Relaxed structures from a DFT study of the reaction Ti* + SiCl4(g) → [1 Si in Ti's place]* + TiCl4(g) at a top Ti atom (originally bonded to 5 O) on bare anatase TiO2(101)

They can include metastable forms and reference structures, such as a clean host or a free molecule. Learned potentials proposed many of the starting structures, and made any amorphous part.

A slab (O128SiTi63), relaxed in r2SCAN+rVV10 with the first 48 atoms held:
192
Lattice="12.7285 0 0 -3.7716 12.1569 0 0 0 32.5" pbc="T T F"
O 11.499 0.903 6
O 6.255 2.423 6
O 1.01 3.942 6
O 8.494 5.462 6
O 3.249 6.982 6
O -1.995 8.501 6
O 5.488 10.021 6
O 0.244 11.54 6
O 8.688 0.63 6.66
O 3.443 2.15 6.66
O 10.927 3.67 6.66
O 5.682 5.189 6.66
O 0.438 6.709 6.66
O 7.922 8.229 6.66
O 2.677 9.748 6.66
O -2.568 11.268 6.66
Ti 2.732 0.33 6.878
Ti 10.216 1.849 6.878
Ti 4.971 3.369 6.878
Ti -0.273 4.889 6.878
Ti 7.211 6.408 6.878
Ti 1.966 7.928 6.878
Ti 9.45 9.448 6.878
Ti 4.205 10.967 6.878
Ti 12.449 0.203 7.408
O 1.151 1.494 7.402
Ti 7.205 1.722 7.408
O 8.635 3.014 7.402
Ti 1.96 3.242 7.408
O 3.39 4.533 7.402
Ti 9.444 4.762 7.408
O -1.854 6.053 7.402
Ti 4.199 6.281 7.408
O 5.63 7.573 7.402
Ti -1.045 7.801 7.408
O 0.385 9.092 7.402
Ti 6.439 9.32 7.408
O 7.869 10.612 7.402
Ti 1.194 10.84 7.408
O 2.624 12.132 7.402
O 10.98 1.286 8.378
O 5.735 2.806 8.378
O 0.491 4.326 8.378
O 7.974 5.845 8.378
O 2.73 7.365 8.378
O -2.515 8.884 8.378
O 4.969 10.404 8.378
O -0.276 11.924 8.378
O 7.548 1.468 9.449
O 9.789 4.508 9.447
O 4.543 6.028 9.443
O -0.7 7.55 9.449
O 6.783 9.068 9.443
O 2.303 2.988 9.453
O 1.539 10.586 9.46
O -3.705 12.108 9.453
Ti 11.388 0.985 10.325
Ti 6.137 2.503 10.322
Ti 0.899 4.024 10.324
Ti 8.38 5.546 10.321
Ti 3.133 7.069 10.319
Ti -2.106 8.59 10.322
Ti 5.37 10.107 10.319
Ti 0.141 11.616 10.328
O 4.698 1.222 10.383
O -0.545 2.744 10.38
O 6.94 4.261 10.376
O 1.693 5.783 10.38
O 9.181 7.303 10.376
O 3.935 8.822 10.388
O -1.31 10.344 10.383
O 6.172 11.863 10.38
O 2.374 0.593 10.935
O 9.857 2.113 10.928
O 4.612 3.629 10.926
O -0.632 5.152 10.928
O 6.853 6.671 10.925
O 1.61 8.19 10.935
O 9.094 9.713 10.926
O 3.849 11.229 10.935
Ti 8.431 0.823 10.986
Ti 3.181 2.336 10.993
Ti 10.67 3.86 10.983
Ti 5.426 5.375 10.974
Ti 0.178 6.898 10.986
Ti 7.668 8.419 10.973
Ti 2.419 9.939 11.014
Ti -2.823 11.462 10.993
O 12.245 0.359 11.85
O 6.992 1.873 11.846
O 9.237 4.915 11.842
O 3.991 6.426 11.836
O -1.251 7.961 11.846
O 6.239 9.477 11.836
O 1.751 3.392 11.85
O 0.985 10.995 11.859
O 5.766 5.116 12.94
O 8.016 8.17 12.941
O 8.774 0.576 12.952
O 3.527 2.085 12.966
O 11.013 3.607 12.953
O 0.515 6.643 12.952
O 2.759 9.688 12.971
O -2.481 11.207 12.966
Ti 12.591 0.1 13.822
Ti 7.335 1.621 13.812
Ti 2.1 3.138 13.821
Ti 9.579 4.663 13.806
Ti 4.329 6.179 13.791
Ti -0.909 7.707 13.812
O 5.158 7.92 13.849
Ti 6.575 9.228 13.791
Ti 1.36 10.718 13.837
O 5.915 0.323 13.886
O 0.674 1.846 13.889
O 8.151 3.369 13.867
O 2.905 4.884 13.869
O 10.392 6.41 13.867
O -0.09 9.449 13.886
O 7.39 10.971 13.869
O 11.071 1.22 14.417
O 5.828 2.734 14.429
O 0.581 4.258 14.417
O 8.062 5.781 14.398
O 2.819 7.289 14.387
O -2.419 8.817 14.429
O 5.067 10.341 14.387
O -0.182 11.855 14.425
Ti 4.384 1.445 14.489
Ti -0.862 2.977 14.476
Ti 6.624 4.493 14.458
Ti 1.377 6.014 14.469
Ti 8.866 7.536 14.458
Ti 3.653 9.029 14.515
Ti -1.614 10.578 14.489
Ti 5.858 12.096 14.469
O 8.215 0.975 15.349
O 10.456 4.016 15.347
O 5.215 5.531 15.333
O -0.031 7.058 15.349
O 7.457 8.574 15.334
O 2.989 2.51 15.368
O 2.24 10.07 15.384
O -3.046 11.595 15.369
O 4.775 1.141 16.431
O -0.465 2.685 16.422
O 7.028 4.236 16.414
O 1.769 5.732 16.414
O 9.23 7.226 16.414
O 4.093 8.705 16.372
O -1.209 10.295 16.431
O 6.244 11.805 16.414
Ti 8.539 0.738 17.383
O 1.889 0.951 17.414
Ti 3.299 2.253 17.409
O 9.356 2.486 17.393
Ti 10.791 3.771 17.388
Ti 5.529 5.29 17.356
O -1.137 5.521 17.393
Ti 0.292 6.82 17.383
O 6.194 7.157 17.396
Ti 7.78 8.346 17.356
O 1.133 8.546 17.418
Ti 2.63 9.783 17.413
Ti -2.709 11.375 17.409
O 3.367 11.579 17.418
O 4.13 4.04 17.452
O 8.559 10.052 17.452
Si 4.835 8.158 17.752
Ti 5.54 0.574 17.926
Ti 0.295 2.125 17.922
Ti 7.775 3.657 17.918
Ti 2.552 5.225 17.912
Ti 10.006 6.684 17.918
Ti -0.441 9.732 17.926
Ti 6.959 11.207 17.912
O 4.06 6.514 17.998
O 6.175 9.385 17.998
O 12.306 0.293 18.115
O 7.06 1.828 18.124
O 1.832 3.353 18.115
O 9.31 4.861 18.146
O -1.188 7.909 18.124
O 1.107 10.905 18.183
O 3.696 8.998 18.673
O 9.495 0.029 18.797
O 4.261 1.547 18.801
O 11.743 3.069 18.798
O 6.507 4.642 18.775
O 1.251 6.116 18.797
O 8.688 7.603 18.775
O -1.749 10.666 18.801

A slab (O128SiTi63), relaxed in r2SCAN+rVV10 with the first 48 atoms held:
192
Lattice="12.7285 0 0 -3.7716 12.1569 0 0 0 32.5" pbc="T T F"
O 11.499 0.903 6
O 6.255 2.423 6
O 1.01 3.942 6
O 8.494 5.462 6
O 3.249 6.982 6
O -1.995 8.501 6
O 5.488 10.021 6
O 0.244 11.54 6
O 8.688 0.63 6.66
O 3.443 2.15 6.66
O 10.927 3.67 6.66
O 5.682 5.189 6.66
O 0.438 6.709 6.66
O 7.922 8.229 6.66
O 2.677 9.748 6.66
O -2.568 11.268 6.66
Ti 2.732 0.33 6.878
Ti 10.216 1.849 6.878
Ti 4.971 3.369 6.878
Ti -0.273 4.889 6.878
Ti 7.211 6.408 6.878
Ti 1.966 7.928 6.878
Ti 9.45 9.448 6.878
Ti 4.205 10.967 6.878
Ti 12.449 0.203 7.408
O 1.151 1.494 7.402
Ti 7.205 1.722 7.408
O 8.635 3.014 7.402
Ti 1.96 3.242 7.408
O 3.39 4.533 7.402
Ti 9.444 4.762 7.408
O -1.854 6.053 7.402
Ti 4.199 6.281 7.408
O 5.63 7.573 7.402
Ti -1.045 7.801 7.408
O 0.385 9.092 7.402
Ti 6.439 9.32 7.408
O 7.869 10.612 7.402
Ti 1.194 10.84 7.408
O 2.624 12.132 7.402
O 10.98 1.286 8.378
O 5.735 2.806 8.378
O 0.491 4.326 8.378
O 7.974 5.845 8.378
O 2.73 7.365 8.378
O -2.515 8.884 8.378
O 4.969 10.404 8.378
O -0.276 11.924 8.378
O 7.548 1.473 9.449
O 2.304 2.989 9.447
O 9.787 4.51 9.447
O 6.78 9.063 9.444
O -3.706 12.107 9.445
O 4.546 6.03 9.457
O -0.698 7.548 9.451
O 1.541 10.587 9.457
Ti 11.387 0.988 10.322
Ti 6.136 2.51 10.32
Ti 0.9 4.028 10.322
Ti 8.374 5.544 10.321
Ti 3.139 7.065 10.326
Ti -2.104 8.579 10.321
Ti 5.369 10.108 10.32
Ti 0.136 11.617 10.328
O 4.699 1.222 10.377
O -0.542 2.744 10.382
O 6.936 4.265 10.386
O 1.695 5.784 10.38
O 9.176 7.301 10.376
O 3.935 8.823 10.389
O -1.308 10.337 10.38
O 6.17 11.865 10.378
O 2.374 0.59 10.926
O 9.859 2.115 10.922
O 4.612 3.633 10.928
O -0.629 5.152 10.928
O 6.851 6.67 10.943
O 1.609 8.192 10.938
O 9.093 9.71 10.921
O 3.85 11.231 10.936
Ti 8.431 0.826 10.984
Ti 3.185 2.334 10.981
Ti 10.672 3.862 10.982
Ti 5.418 5.381 11.004
Ti 0.183 6.899 10.996
Ti 7.666 8.419 10.974
Ti 2.418 9.939 11.003
Ti -2.824 11.454 10.978
O 12.246 0.35 11.842
O 6.984 1.873 11.845
O 1.758 3.395 11.845
O 9.234 4.913 11.842
O -1.256 7.947 11.847
O 6.242 9.483 11.836
O 3.982 6.43 11.852
O 0.984 10.989 11.856
O 8.777 0.597 12.945
O 3.538 2.081 12.944
O 11.01 3.613 12.947
O 8.015 8.178 12.949
O -2.477 11.195 12.948
O 5.748 5.119 12.98
O 0.528 6.641 12.963
O 2.763 9.691 12.97
Ti 12.601 0.102 13.806
Ti 7.32 1.626 13.804
Ti 2.103 3.135 13.807
Ti 9.57 4.655 13.801
Ti 4.335 6.181 13.832
Ti -0.901 7.687 13.817
O 5.146 7.939 13.838
Ti 6.577 9.238 13.792
Ti 1.344 10.716 13.833
O 5.916 0.313 13.876
O 0.678 1.842 13.872
O 8.133 3.375 13.871
O 2.915 4.882 13.897
O 10.383 6.403 13.877
O -0.091 9.434 13.873
O 7.398 10.97 13.874
O 11.08 1.227 14.379
O 5.818 2.731 14.442
O 0.582 4.252 14.398
O 8.057 5.78 14.404
O 2.824 7.297 14.444
O -2.423 8.807 14.429
O 5.071 10.363 14.373
O -0.186 11.839 14.406
Ti 4.375 1.437 14.47
Ti -0.858 2.977 14.469
Ti 6.62 4.494 14.509
Ti 1.385 6.007 14.503
Ti 8.86 7.529 14.459
Ti 3.652 9.039 14.489
Ti -1.624 10.56 14.468
Ti 5.862 12.108 14.455
O 8.205 0.968 15.341
O 2.969 2.45 15.336
O 10.449 3.996 15.338
O 7.427 8.557 15.35
O -3.033 11.579 15.349
O 5.216 5.588 15.386
O -0.034 7.054 15.353
O 2.219 10.049 15.392
O 4.78 1.08 16.415
O -0.456 2.683 16.415
O 7.028 4.238 16.417
O 1.735 5.679 16.432
O 9.217 7.245 16.425
O 4.167 8.823 16.365
O -1.19 10.262 16.423
O 6.304 11.9 16.396
O 1.89 0.912 17.344
O 4.116 3.9 17.296
Ti 8.528 0.757 17.359
Ti 3.338 2.18 17.386
O 9.33 2.505 17.379
Ti 10.768 3.752 17.375
Ti 5.379 5.309 17.442
O -1.181 5.512 17.355
Ti 0.292 6.751 17.399
Ti 7.818 8.382 17.359
O 1.167 8.493 17.446
Ti 2.601 9.757 17.391
O 8.608 10.066 17.43
Ti -2.635 11.351 17.385
O 3.394 11.553 17.422
O 6.059 7.271 17.544
Si 5.007 8.537 17.737
Ti 5.565 0.538 17.912
Ti 0.303 2.121 17.923
Ti 7.73 3.682 17.923
Ti 9.999 6.67 17.921
Ti -0.426 9.678 17.921
Ti 7.047 11.365 17.903
Ti 2.487 5.075 17.957
O 6.271 9.572 18.006
O 7.048 1.82 18.102
O -1.189 7.883 18.133
O 12.373 0.304 18.169
O 1.855 3.233 18.212
O 9.288 4.868 18.157
O 3.937 6.152 18.239
O 1.13 10.859 18.168
O 3.747 8.991 18.675
O 9.525 0.095 18.78
O 4.278 1.478 18.795
O 11.731 3.057 18.783
O 6.438 4.629 18.791
O 1.147 5.998 18.807
O 8.682 7.622 18.775
O -1.694 10.65 18.796
